Relaxed point defects in Bi2W3Te2O16 (C2/c)

Each is one defect in a periodic cell, named by the atoms that it adds and removes. Nearby atoms may have rearranged, and its site needn't be the most stable one. Unless it was free, the lattice is the bulk crystal's, which may come from another functional.

Sn in place of one Te atom (Bi8O64SnTe7W12, charge -2), loosely relaxed in r2SCAN:
92
Lattice="-10.7284 2.7849 0.0212 0 -11.1396 0 3.4697 -2.7849 10.7069" pbc="T T T"
O -4.264 -4.952 0.086
O -4.263 0.635 0.124
O -6.705 -0.76 0.344
W -2.99 -6.381 0.389
O -6.727 -6.31 0.394
W -3.024 -0.835 0.363
O -8.69 -8.125 1.086
O -8.728 -2.429 1.104
O -1.89 -10.259 1.307
O -1.796 -7.483 1.3
O -1.911 -4.712 1.314
O -1.807 -1.919 1.304
Te -9.742 1.153 1.62
Bi -5.859 -4.567 1.671
Te -9.8 -4.451 1.666
Bi -5.861 0.954 1.726
O -4.055 -6.193 2.215
O -4.028 -0.614 2.253
O -8.151 -4.968 2.365
O -8.143 0.519 2.361
O 0.118 -3.232 2.541
O 0.132 -8.804 2.558
W -1.754 -3.536 2.642
W -1.778 -9.134 2.665
O -3.691 -8.821 2.79
O -3.702 -3.25 2.778
O -6.141 -7.788 3.045
O -6.154 -2.185 3.01
O 0.509 -11.766 3.112
O 0.467 -6.172 3.125
Bi -8.469 -7.369 3.675
Te -4.475 -7.268 3.708
Bi -8.457 -1.782 3.679
Te -4.478 -1.718 3.703
O -1.655 -10.302 3.986
O -1.789 -7.459 3.973
O -1.684 -4.694 3.993
O -1.788 -1.916 4.005
O -5.582 -5.198 4.327
O -5.591 0.37 4.375
W -0.628 -6.368 4.949
O -7.642 -9.077 5.017
O -7.604 -3.491 5.035
W -0.594 -0.84 4.968
O 0.631 -10.51 5.245
O 0.632 -4.936 5.244
O -7.865 -6.193 5.452
O -7.87 -0.653 5.491
O 0.364 -7.651 5.613
O 0.433 -2.126 5.603
W -6.629 -4.781 5.74
W -6.638 -10.316 5.771
O -1.566 -11.608 6.41
O -1.639 -5.946 6.392
O -5.556 -6.398 6.73
O -5.475 -3.649 6.728
Sn -2.773 -9.455 6.845
O -5.543 -9.194 6.761
O -5.588 -0.849 6.751
Te -2.767 -3.872 7.04
Bi 1.106 -9.338 7.113
Bi 1.199 -3.759 7.053
O -7.747 -4.934 7.569
O -7.777 0.652 7.573
O -1.096 -3.355 7.691
O -0.989 -8.799 7.795
O -3.544 -2.305 7.939
O -3.602 -7.805 8.053
W -5.411 -7.54 8.089
W -5.471 -2.03 8.064
O -7.392 -7.854 8.198
O -7.396 -2.314 8.171
O 0.873 -11.645 8.334
O 0.873 -6.173 8.347
O -3.22 -4.943 8.509
O -3.207 -10.497 8.653
Bi -1.42 -6.803 8.856
Te 2.537 -12.161 9.022
Te 2.54 -6.667 9.033
Bi -1.477 -12.068 9.051
O -5.456 -6.369 9.435
O -5.441 -3.635 9.438
O -5.355 -0.877 9.407
O -5.473 -9.201 9.487
O 1.467 -8.721 9.644
O 1.418 -3.176 9.616
W -4.226 -10.325 10.291
W -4.26 -4.792 10.347
O -0.528 -10.443 10.431
O -0.557 -4.884 10.44
O -3.071 -6.269 10.595
O -3.006 -11.844 10.684

Sn in place of one Te atom (Bi8O64SnTe7W12), loosely relaxed in r2SCAN:
92
Lattice="-10.7284 2.7849 0.0212 0 -11.1396 0 3.4697 -2.7849 10.7069" pbc="T T T"
O -6.463 -9.05 0.029
O -4.293 -4.956 0.068
O -4.28 0.62 0.147
W -3.017 -6.357 0.351
O -6.729 -6.318 0.43
W -3.013 -0.837 0.36
O -6.7 -0.741 0.365
O -8.749 -8.067 1.13
O -8.679 -2.462 1.108
O -1.92 -10.228 1.265
O -1.815 -7.444 1.302
O -1.931 -4.709 1.295
O -1.794 -1.914 1.292
Bi -5.85 -4.558 1.699
Te -9.803 -4.499 1.706
Te -9.82 1.13 1.706
Bi -5.863 0.944 1.774
O -4.102 -6.171 2.201
O -4.023 -0.635 2.232
O -8.176 -5.066 2.44
O -8.187 0.568 2.432
W -1.845 -9.08 2.6
O 0.087 -8.812 2.566
W -1.794 -3.553 2.634
O 0.099 -3.254 2.57
O -3.729 -3.273 2.734
O -3.75 -8.776 2.755
O -6.2 -7.775 3.043
O -6.166 -2.2 2.993
O 0.471 -6.174 3.138
O 0.415 -11.776 3.194
Bi -8.449 -7.34 3.695
Te -4.538 -7.226 3.699
Bi -8.471 -1.776 3.662
Te -4.486 -1.741 3.683
O -1.747 -10.24 3.932
O -1.803 -7.448 4.01
O -1.715 -4.697 3.987
O -1.845 -1.898 3.977
O -5.626 -5.213 4.312
O -5.579 0.309 4.33
W -0.638 -6.35 4.948
W -0.759 -0.721 4.947
O -7.593 -3.451 5.078
O 0.542 -10.469 5.246
O -7.414 -8.999 5.229
O 0.61 -4.864 5.233
O -7.856 -0.561 5.441
O -7.9 -6.177 5.46
O 0.393 -7.594 5.626
W -6.533 -10.406 5.789
W -6.632 -4.758 5.756
O 0.163 -1.957 5.787
O -1.966 -11.31 6.249
O -1.639 -5.908 6.396
O -4.984 -9.359 6.624
O -5.527 -6.456 6.686
O -5.436 -3.694 6.729
O -5.508 -0.913 6.732
Bi 1.086 -9.32 7.039
Te -2.728 -3.892 7.035
Sn -2.918 -9.579 7.093
Bi 1.145 -3.768 7.074
O -1.102 -8.87 7.544
O -7.718 -4.946 7.571
O -7.579 0.582 7.623
O -1.058 -3.43 7.735
O -3.492 -7.814 8.001
O -3.502 -2.35 7.984
O -7.242 -7.981 8.074
W -5.377 -7.549 8.07
W -5.42 -2.053 8.097
O -7.339 -2.317 8.153
O 0.973 -11.684 8.312
O 0.906 -6.067 8.253
O -3.183 -4.973 8.504
O -3.195 -10.637 8.716
Bi -1.492 -6.714 8.862
Te 2.607 -12.236 9.02
Te 2.533 -6.628 8.992
Bi -1.43 -12.121 9.11
O -5.364 -9.227 9.429
O -5.382 -6.395 9.393
O -5.417 -3.663 9.437
O -5.344 -0.9 9.434
O 1.419 -8.697 9.603
O 1.426 -3.128 9.605
W -4.243 -10.352 10.396
O -0.528 -10.448 10.391
O -0.525 -4.887 10.399
W -4.23 -4.779 10.365
O -3.024 -6.258 10.572

Sn in place of one Te atom (Bi8O64SnTe7W12, charge -1, atomic moments summing to 0.8 μB), loosely relaxed in r2SCAN:
92
Lattice="-10.7284 2.7849 0.0212 0 -11.1396 0 3.4697 -2.7849 10.7069" pbc="T T T"
O -4.262 -4.952 0.084
O -4.261 0.63 0.136
O -6.717 -0.75 0.346
W -2.999 -6.382 0.379
O -6.732 -6.317 0.386
W -3.015 -0.837 0.369
O -8.716 -8.106 1.097
O -8.722 -2.453 1.091
O -1.899 -10.269 1.324
O -1.812 -7.483 1.314
O -1.908 -4.718 1.32
O -1.807 -1.924 1.307
Bi -5.867 -4.572 1.681
Te -9.807 -4.464 1.677
Bi -5.864 0.956 1.737
Te -9.779 1.143 1.659
O -4.068 -6.189 2.21
O -4.037 -0.629 2.241
O -8.16 -4.996 2.376
O -8.161 0.545 2.384
O 0.113 -8.806 2.568
O 0.113 -3.24 2.565
W -1.797 -9.119 2.659
W -1.766 -3.551 2.65
O -3.712 -8.812 2.786
O -3.706 -3.263 2.771
O -6.161 -7.788 3.036
O -6.16 -2.211 2.998
O 0.471 -11.766 3.149
O 0.465 -6.176 3.132
Bi -8.463 -7.364 3.683
Te -4.497 -7.258 3.699
Bi -8.468 -1.781 3.673
Te -4.488 -1.736 3.691
O -1.698 -10.267 4.006
O -1.799 -7.459 4.007
O -1.697 -4.697 4.004
O -1.798 -1.902 4.011
O -5.605 -5.2 4.317
O -5.611 0.35 4.35
W -0.624 -6.366 4.96
O -7.612 -3.479 5.049
W -0.642 -0.792 4.971
O -7.603 -9.048 5.073
O 0.612 -10.489 5.244
O 0.626 -4.91 5.237
O -7.878 -6.191 5.455
O -7.889 -0.626 5.48
O 0.383 -7.636 5.627
W -6.632 -4.769 5.741
O 0.345 -2.056 5.69
W -6.617 -10.33 5.768
O -1.68 -11.466 6.387
O -1.617 -5.93 6.409
O -5.414 -9.252 6.724
O -5.558 -6.422 6.707
O -5.466 -3.663 6.719
O -5.578 -0.869 6.74
Sn -2.735 -9.508 7.006
Te -2.752 -3.874 7.04
Bi 1.152 -9.341 7.086
Bi 1.203 -3.762 7.057
O -7.734 -4.944 7.573
O -7.732 0.624 7.585
O -0.984 -8.813 7.745
O -1.092 -3.352 7.713
O -3.544 -2.322 7.947
O -3.559 -7.835 7.971
O -7.346 -7.905 8.145
W -5.409 -7.564 8.055
W -5.465 -2.037 8.066
O -7.385 -2.325 8.163
O 0.901 -11.668 8.343
O 0.884 -6.16 8.337
O -3.198 -4.954 8.509
O -3.207 -10.566 8.645
Bi -1.42 -6.725 8.892
Te 2.558 -12.197 9.026
Te 2.543 -6.669 9.032
Bi -1.442 -12.12 9.067
O -5.39 -6.416 9.406
O -5.44 -3.664 9.424
O -5.359 -0.896 9.417
O -5.439 -9.227 9.454
O 1.469 -8.724 9.641
O 1.434 -3.151 9.629
W -4.243 -10.346 10.328
W -4.254 -4.79 10.346
O -0.53 -10.446 10.413
O -0.54 -4.884 10.414
O -3.038 -6.259 10.592
O -3.002 -11.84 10.687

Sn in place of one Te atom (Bi8O64SnTe7W12), loosely relaxed in HSE06:
92
Lattice="-10.7284 2.7849 0.0212 0 -11.1396 0 3.4697 -2.7849 10.7069" pbc="T T T"
O -6.443 -9.052 0.038
O -4.314 -4.961 0.06
O -4.294 0.61 0.15
W -3.022 -6.347 0.349
O -6.737 -6.336 0.443
O -6.704 -0.752 0.36
W -3.021 -0.84 0.357
O -8.744 -8.097 1.105
O -8.672 -2.473 1.091
O -1.944 -10.215 1.271
O -1.831 -7.427 1.3
O -1.955 -4.7 1.304
O -1.816 -1.909 1.298
Bi -5.872 -4.588 1.671
Te -9.808 -4.488 1.727
Te -9.835 1.14 1.721
Bi -5.891 0.908 1.753
O -4.112 -6.168 2.187
O -4.038 -0.644 2.218
O -8.184 -5.066 2.425
O -8.204 0.573 2.417
O 0.067 -8.794 2.536
O 0.074 -3.237 2.55
W -1.849 -9.064 2.587
W -1.802 -3.543 2.628
O -3.739 -8.754 2.769
O -3.72 -3.262 2.755
O -6.165 -2.189 3.014
O -6.189 -7.753 3.08
O 0.41 -11.778 3.211
O 0.481 -6.172 3.158
Bi -8.4 -7.367 3.739
Te -4.521 -7.21 3.691
Bi -8.44 -1.792 3.703
Te -4.485 -1.734 3.674
O -1.725 -10.213 3.918
O -1.798 -7.422 4.002
O -1.699 -4.673 3.983
O -1.848 -1.873 3.975
O -5.614 -5.227 4.34
O -5.575 0.288 4.346
W -0.644 -6.336 4.942
W -0.775 -0.699 4.931
O -7.571 -3.457 5.079
O -7.379 -9.007 5.236
O 0.618 -4.858 5.246
O 0.549 -10.47 5.252
O -7.859 -0.556 5.441
O -7.901 -6.172 5.455
O 0.38 -7.574 5.626
W -6.519 -10.419 5.795
W -6.627 -4.765 5.762
O 0.116 -1.922 5.807
O -2.005 -11.268 6.209
O -1.649 -5.895 6.375
O -4.961 -9.389 6.622
O -5.525 -6.471 6.703
O -5.431 -3.714 6.733
O -5.512 -0.936 6.73
Bi 1.025 -9.294 7.018
Te -2.745 -3.913 7.033
Sn -2.926 -9.608 7.102
Bi 1.103 -3.742 7.059
O -1.123 -8.877 7.51
O -7.718 -4.941 7.554
O -7.553 0.584 7.612
O -1.071 -3.453 7.7
O -3.495 -7.833 8.006
O -3.506 -2.373 7.963
O -7.212 -7.993 8.099
W -5.359 -7.553 8.082
W -5.411 -2.068 8.092
O -7.315 -2.329 8.168
O 0.991 -11.694 8.323
O 0.915 -6.06 8.256
O -3.176 -4.982 8.509
O -3.179 -10.636 8.732
Bi -1.493 -6.696 8.881
Te 2.625 -12.239 8.996
Te 2.536 -6.63 8.967
Bi -1.412 -12.1 9.147
O -5.35 -9.242 9.435
O -5.363 -6.404 9.397
O -5.404 -3.679 9.432
O -5.311 -0.917 9.416
O 1.416 -8.68 9.622
O 1.424 -3.129 9.63
W -4.238 -10.363 10.396
O -0.523 -10.437 10.388
O -0.524 -4.882 10.387
W -4.234 -4.787 10.363
O -3.015 -6.263 10.567

Sn in place of one Te atom (Bi8O64SnTe7W12, charge -1, atomic moments summing to 0.8 μB), relaxed in HSE06:
92
Lattice="-10.7284 2.7849 0.0212 0 -11.1396 0 3.4697 -2.7849 10.7069" pbc="T T T"
O -4.28 -4.958 0.073
O -4.28 0.622 0.136
O -6.725 -0.764 0.349
W -3 -6.376 0.381
O -6.74 -6.334 0.392
W -3.017 -0.835 0.369
O -8.717 -8.125 1.072
O -8.72 -2.47 1.07
O -1.923 -10.249 1.329
O -1.822 -7.466 1.317
O -1.934 -4.703 1.325
O -1.819 -1.911 1.311
Bi -5.898 -4.597 1.65
Te -9.817 -4.455 1.689
Bi -5.898 0.923 1.715
Te -9.791 1.15 1.669
O -4.08 -6.191 2.194
O -4.048 -0.635 2.225
O -8.167 -4.99 2.351
O -8.172 0.555 2.361
O 0.099 -8.791 2.543
O 0.096 -3.222 2.54
W -1.77 -3.541 2.648
W -1.798 -9.107 2.656
O -3.7 -8.795 2.806
O -3.694 -3.25 2.792
O -6.151 -2.207 3.023
O -6.151 -7.778 3.067
O 0.475 -6.179 3.148
O 0.477 -11.764 3.161
Bi -8.429 -7.388 3.72
Te -4.485 -7.248 3.689
Bi -8.44 -1.806 3.707
Te -4.479 -1.726 3.68
O -1.678 -10.248 3.998
O -1.79 -7.442 4.003
O -1.675 -4.678 3.998
O -1.791 -1.882 4.008
O -5.599 -5.208 4.341
O -5.609 0.336 4.372
W -0.624 -6.359 4.957
W -0.645 -0.776 4.96
O -7.589 -9.052 5.079
O -7.599 -3.483 5.051
O 0.641 -4.911 5.243
O 0.625 -10.488 5.25
O -7.886 -6.184 5.447
O -7.905 -0.619 5.475
O 0.375 -7.625 5.634
W -6.629 -4.774 5.744
O 0.331 -2.036 5.693
W -6.612 -10.336 5.773
O -1.684 -11.439 6.363
O -1.62 -5.916 6.389
O -5.417 -9.271 6.728
O -5.574 -6.437 6.711
O -5.47 -3.681 6.725
O -5.597 -0.89 6.74
Sn -2.73 -9.517 7.025
Bi 1.172 -3.729 7.026
Bi 1.12 -9.318 7.068
Te -2.765 -3.886 7.05
O -7.738 -4.942 7.561
O -7.736 0.625 7.57
O -0.989 -8.811 7.734
O -1.103 -3.357 7.678
O -3.555 -2.337 7.925
O -3.569 -7.85 7.957
W -5.408 -7.573 8.053
W -5.465 -2.048 8.063
O -7.328 -7.922 8.167
O -7.372 -2.34 8.186
O 0.911 -11.676 8.363
O 0.888 -6.172 8.361
O -3.187 -4.956 8.522
O -3.191 -10.568 8.657
Bi -1.392 -6.706 8.911
Te 2.567 -12.209 9.014
Te 2.552 -6.678 9.02
Bi -1.423 -12.102 9.1
O -5.372 -6.428 9.398
O -5.429 -3.678 9.421
O -5.334 -0.911 9.403
O -5.425 -9.243 9.455
O 1.429 -3.138 9.647
O 1.465 -8.712 9.661
W -4.245 -10.355 10.328
W -4.256 -4.799 10.342
O -0.524 -10.438 10.412
O -0.533 -4.878 10.406
O -3.027 -6.264 10.587
O -2.987 -11.842 10.693

Sn in place of one Te atom (Bi8O64SnTe7W12, charge -2), relaxed in HSE06:
92
Lattice="-10.7284 2.7849 0.0212 0 -11.1396 0 3.4697 -2.7849 10.7069" pbc="T T T"
O -4.284 -4.961 0.071
O -4.28 0.63 0.123
O -6.713 -0.773 0.345
W -2.99 -6.376 0.391
O -6.739 -6.328 0.406
W -3.027 -0.832 0.36
O -8.694 -8.152 1.064
O -8.724 -2.447 1.087
O -1.91 -10.239 1.313
O -1.805 -7.468 1.303
O -1.937 -4.698 1.316
O -1.82 -1.907 1.304
Bi -5.891 -4.592 1.637
Te -9.748 1.167 1.627
Te -9.807 -4.441 1.676
Bi -5.892 0.922 1.702
O -4.063 -6.196 2.199
O -4.033 -0.618 2.236
O -8.156 -4.963 2.34
O -8.151 0.527 2.335
O 0.121 -8.789 2.534
O 0.103 -3.216 2.513
W -1.752 -3.527 2.637
W -1.774 -9.124 2.664
O -3.674 -8.805 2.812
O -3.688 -3.24 2.796
O -6.14 -2.179 3.037
O 0.52 -11.764 3.125
O -6.127 -7.782 3.079
O 0.479 -6.176 3.14
Bi -8.435 -7.394 3.715
Te -4.458 -7.258 3.694
Bi -8.426 -1.806 3.71
Te -4.459 -1.713 3.687
O -1.634 -10.284 3.982
O -1.778 -7.445 3.972
O -1.662 -4.677 3.985
O -1.777 -1.899 3.996
O -5.577 -5.205 4.352
O -5.583 0.362 4.405
W -0.624 -6.361 4.945
O -7.631 -9.08 5.026
O -7.594 -3.494 5.038
W -0.592 -0.83 4.959
O 0.649 -4.938 5.248
O 0.642 -10.507 5.252
O -7.873 -6.186 5.444
O -7.884 -0.645 5.487
O 0.358 -7.643 5.62
O 0.425 -2.115 5.603
W -6.627 -4.786 5.743
W -6.634 -10.321 5.776
O -1.56 -11.589 6.388
O -1.64 -5.937 6.369
O -5.577 -6.413 6.734
O -5.482 -3.664 6.734
Sn -2.78 -9.453 6.847
O -5.55 -9.208 6.77
O -5.609 -0.866 6.756
Bi 1.17 -3.731 7.026
Bi 1.079 -9.318 7.096
Te -2.78 -3.881 7.054
O -7.753 -4.93 7.558
O -7.786 0.654 7.559
O -1.107 -3.358 7.654
O -0.991 -8.785 7.787
O -3.559 -2.319 7.916
O -3.619 -7.81 8.045
W -5.421 -7.544 8.091
W -5.474 -2.041 8.063
O -7.381 -7.872 8.224
O -7.384 -2.329 8.196
O 0.877 -11.652 8.352
O 0.873 -6.187 8.372
O -3.21 -4.944 8.52
O -3.197 -10.494 8.668
Bi -1.393 -6.792 8.867
Te 2.537 -12.176 9.013
Te 2.546 -6.678 9.023
Bi -1.46 -12.05 9.085
O -5.447 -6.378 9.433
O -5.432 -3.65 9.436
O -5.331 -0.893 9.396
O -5.465 -9.217 9.493
O 1.412 -3.158 9.63
O 1.462 -8.709 9.66
W -4.231 -10.332 10.292
W -4.264 -4.8 10.344
O -0.523 -10.435 10.427
O -0.551 -4.877 10.429
O -3.061 -6.274 10.588
O -2.992 -11.845 10.691
